Relaxed structures from a DFT study of interstitial H in amorphous In-Zn oxide (In:Zn = 1:2)

They can include metastable forms and reference structures, such as a clean host or a free molecule. Learned potentials proposed many of the starting structures, and made any amorphous part.

A periodic cell (HIn24O84Zn48, charge -1), relaxed in r2SCAN:
157
Lattice="12.459 0 0 0 12.459 0 0 0 12.459" pbc="T T T"
Zn 1.663 4.021 0.149
Zn 3.546 6.692 0.101
In 12.392 6.842 0.114
In 5.331 3.553 0.192
Zn 1.635 10.814 0.257
O 8.036 11.614 0.308
Zn 11.946 1.933 0.366
Zn 8.369 2.222 0.405
Zn 2.871 1.572 0.698
O 10.221 3.014 0.708
O 7.403 3.941 0.756
Zn 4.745 9.386 0.757
Zn 8.023 9.546 0.77
O 8.373 6.838 0.887
In 9.415 4.99 0.992
Zn 11.542 9.443 1.115
O 5.2 11.25 1.124
In 9.948 12.146 1.194
O 11.436 5.476 1.285
O 0.001 11.12 1.252
O 1.296 2.511 1.39
O 2.877 9.835 1.434
Zn 6.699 0.101 1.457
In 6.333 6.744 1.479
O 9.73 10.02 1.612
O 6.438 8.813 1.727
O 0.286 8.052 1.9
O 11.442 0.954 2.049
O 8.591 1.224 2.05
O 3.922 7.069 2
O 4.946 3.736 2.328
Zn 2.23 8.218 2.322
O 3.532 1.032 2.502
Zn 7.003 4.04 2.703
In 3.768 11.409 2.676
In 10.37 2.635 2.806
Zn 3.77 5.248 2.827
O 1.79 4.997 3.028
Zn 12.218 5.235 2.981
O 9.183 4.521 3.074
In 0.21 12.003 3.104
O 6.297 0.226 3.418
In 1.554 2.852 3.4
O 6.859 5.973 3.353
Zn 9.176 10.016 3.45
Zn 6.269 9.109 3.606
Zn 11.644 8.216 3.681
O 9.801 11.863 3.75
In 4.966 2.019 3.806
O 12.009 3.472 3.844
Zn 8.754 6.421 3.812
O 2.092 11.381 3.994
O 9.637 8.125 4.14
O 12.029 10.121 4.138
O 4.707 10.262 4.143
In 8.223 0.8 4.204
O 6.998 2.818 4.191
O 2.098 8.167 4.314
O 0.721 1.113 4.472
O 12.112 6.507 4.479
Zn 1.808 6.203 4.592
O 7.598 10.079 4.605
O 3.976 5.601 4.738
O 9.72 2.21 4.85
O 3.099 2.729 4.815
Zn 3.869 8.577 4.872
Zn 8.55 3.8 5.005
Zn 5.818 6.045 5.042
Zn 1.319 9.892 5.019
O 5.707 7.981 5.102
Zn 2.555 0.539 5.159
Zn 10.867 11.28 5.244
In 6.02 11.515 5.353
O 4.66 0.729 5.578
In 11.723 2.091 5.731
O 8.9 5.588 5.656
Zn 8.696 8.934 5.808
Zn 3.446 4.301 6.033
In 10.975 5.973 6.146
O 7.769 0.044 6.174
H 6.917 2.703 6.459
O 1.816 5.613 6.484
O 11.429 0.086 6.608
O 10.066 10.083 6.581
O 11.432 3.981 6.671
O 3.541 8.526 6.882
O 1.109 9.761 6.945
O 6.148 5.805 6.972
O 2.577 12.287 7.033
In 5.663 8.367 7.168
O 5.353 10.577 7.161
O 0.817 2.174 7.304
Zn 0.891 4.149 7.325
O 11.956 7.518 7.312
In 1.669 7.617 7.267
O 7.816 8.176 7.331
Zn 6.206 3.892 7.376
Zn 3.194 10.454 7.42
Zn 0.707 0.118 7.527
Zn 7.58 1.55 7.474
Zn 11.691 9.494 7.518
In 4.096 1.326 7.551
O 4.309 3.461 7.575
In 8.09 6.108 7.754
In 9.62 11.716 7.852
Zn 10.04 3.697 8.113
O 10.088 5.712 8.118
O 9.235 1.181 8.405
O 8.04 3.954 8.36
O 5.989 1.011 8.603
Zn 6.216 11.522 8.602
Zn 11.278 6.863 9.095
O 11.135 10.679 9.103
O 8.035 10.925 9.082
O 1.648 4.222 9.16
O 5.817 8.514 9.227
Zn 7.998 8.954 9.187
O 1.556 7.703 9.312
O 3.159 1.669 9.417
O 3.099 10.605 9.439
O 0.718 0.301 9.52
In 0.675 2.388 9.521
O 11.021 2.937 9.563
O 9.806 8.114 9.583
In 3.722 3.697 9.766
Zn 1.692 9.417 9.947
O 3.752 5.769 9.982
O 7.422 6.281 9.97
Zn 2.585 12.404 10.092
Zn 9.864 1.472 10.241
Zn 1.729 5.96 10.153
Zn 4.659 9.722 10.243
In 7.811 4.213 10.443
In 5.449 6.807 10.424
Zn 6.326 1.569 10.465
O 5.783 3.53 10.473
Zn 11.075 9.321 10.489
O 12.148 6.041 10.588
O 5.675 11.37 10.569
Zn 11.951 11.782 10.617
O 8.184 2.158 10.955
Zn 11.288 4.307 10.959
Zn 7.589 11.034 11.011
O 0.504 10.149 11.206
O 9.524 5.137 11.307
In 8.987 7.264 11.35
O 7.8 9.04 11.352
O 0.312 3.093 11.502
O 4.358 8.336 11.637
O 10.787 0.429 11.684
O 3.365 3.192 11.999
Zn 4.703 12.266 12.007
O 10.9 8.275 12.101
O 2.737 12.369 12.068
O 1.825 5.945 12.272
O 5.832 1.389 12.444
O 5.357 5.789 12.387

A periodic cell (HIn24O84Zn48, charge -1), relaxed in HSE06:
157
Lattice="12.459 0 0 0 12.459 0 0 0 12.459" pbc="T T T"
Zn 1.664 4.007 0.135
Zn 3.547 6.683 0.089
In 12.384 6.834 0.127
In 5.328 3.555 0.187
Zn 1.654 10.825 0.262
O 8.031 11.608 0.304
Zn 11.936 1.929 0.378
Zn 8.352 2.243 0.411
Zn 2.88 1.57 0.703
O 10.212 3.017 0.724
O 7.388 3.953 0.761
Zn 4.737 9.356 0.771
Zn 8.027 9.546 0.775
O 8.385 6.831 0.886
In 9.411 4.986 1.003
Zn 11.552 9.46 1.115
O 5.195 11.228 1.123
In 9.927 12.157 1.187
O 11.425 5.476 1.288
O 0.031 11.126 1.265
O 1.299 2.5 1.396
O 2.88 9.83 1.442
Zn 6.687 0.089 1.451
In 6.357 6.736 1.461
O 9.736 10.045 1.611
O 6.44 8.791 1.732
O 0.272 8.05 1.902
O 8.585 1.22 2.042
O 3.896 7.062 1.985
O 11.42 0.941 2.053
O 4.931 3.728 2.311
Zn 2.218 8.213 2.324
O 3.556 1.006 2.49
Zn 6.981 4.048 2.706
In 3.765 11.396 2.67
In 10.356 2.625 2.809
Zn 3.758 5.246 2.822
O 1.775 4.987 3.045
Zn 12.207 5.232 2.989
O 9.172 4.512 3.069
In 0.202 12.006 3.106
O 6.851 5.985 3.341
O 6.297 0.225 3.409
In 1.527 2.855 3.398
Zn 9.185 10.024 3.455
Zn 6.261 9.108 3.611
Zn 11.634 8.22 3.689
In 4.961 2.006 3.785
O 11.99 3.461 3.835
Zn 8.749 6.415 3.82
O 9.784 11.871 3.765
O 2.087 11.395 3.983
O 9.63 8.131 4.144
O 12.014 10.143 4.145
O 4.701 10.267 4.14
In 8.211 0.802 4.192
O 6.972 2.811 4.177
O 2.096 8.169 4.318
O 0.697 1.117 4.469
O 12.096 6.506 4.485
Zn 1.807 6.202 4.598
O 7.591 10.076 4.599
O 3.974 5.59 4.729
O 9.715 2.204 4.841
O 3.085 2.715 4.784
Zn 3.863 8.587 4.885
Zn 8.532 3.786 5.006
Zn 5.805 6.058 5.04
Zn 1.31 9.898 5.002
Zn 2.553 0.552 5.146
O 5.698 7.989 5.117
Zn 10.849 11.306 5.26
In 6.012 11.524 5.335
O 4.663 0.738 5.567
O 8.912 5.58 5.65
In 11.71 2.098 5.732
Zn 8.689 8.957 5.815
Zn 3.458 4.28 6.012
O 7.738 0.05 6.132
In 10.971 5.976 6.144
H 7.048 2.747 6.442
O 1.827 5.621 6.492
O 11.435 0.101 6.621
O 10.072 10.091 6.598
O 11.428 3.992 6.668
O 3.544 8.537 6.89
O 1.119 9.742 6.931
O 6.167 5.774 6.951
O 2.583 12.308 7.026
In 5.665 8.412 7.163
O 5.362 10.595 7.154
O 0.787 2.197 7.314
Zn 0.89 4.165 7.329
O 11.971 7.5 7.314
In 1.682 7.619 7.273
O 7.807 8.169 7.329
Zn 6.225 3.874 7.38
Zn 3.18 10.466 7.428
Zn 0.72 0.161 7.531
In 4.133 1.314 7.541
Zn 7.618 1.514 7.454
Zn 11.705 9.476 7.5
O 4.328 3.442 7.554
In 8.075 6.106 7.741
In 9.674 11.682 7.913
Zn 10.041 3.739 8.121
O 10.07 5.74 8.097
O 9.246 1.127 8.428
O 8.049 3.971 8.383
O 6.022 1.014 8.583
Zn 6.253 11.527 8.593
Zn 11.271 6.855 9.095
O 11.176 10.662 9.116
O 8.055 10.897 9.086
O 1.651 4.203 9.171
O 5.804 8.497 9.214
Zn 8.001 8.927 9.192
O 1.568 7.697 9.308
O 3.241 1.652 9.407
O 3.089 10.606 9.441
O 0.725 0.345 9.532
In 0.623 2.414 9.523
O 10.998 2.959 9.573
O 9.816 8.111 9.608
In 3.725 3.681 9.758
O 3.761 5.744 9.992
O 7.413 6.291 9.973
Zn 1.696 9.409 9.954
Zn 2.592 12.424 10.088
Zn 1.73 5.955 10.16
Zn 4.66 9.718 10.229
Zn 9.85 1.485 10.255
In 7.801 4.231 10.447
In 5.441 6.803 10.417
Zn 6.328 1.592 10.453
O 5.782 3.544 10.477
Zn 11.087 9.311 10.506
O 12.141 6.044 10.597
O 5.677 11.363 10.552
Zn 11.981 11.788 10.624
O 8.179 2.187 10.958
Zn 11.274 4.318 10.985
Zn 7.574 11.003 11.013
O 0.513 10.149 11.215
O 9.504 5.141 11.323
In 8.994 7.26 11.36
O 7.807 9.023 11.364
O 0.295 3.09 11.507
O 4.359 8.332 11.626
O 10.783 0.418 11.684
O 3.37 3.192 11.997
Zn 4.72 12.251 12.008
O 10.909 8.269 12.116
O 2.754 12.371 12.061
O 1.812 5.945 12.275
O 5.829 1.391 12.433
O 5.368 5.797 12.386
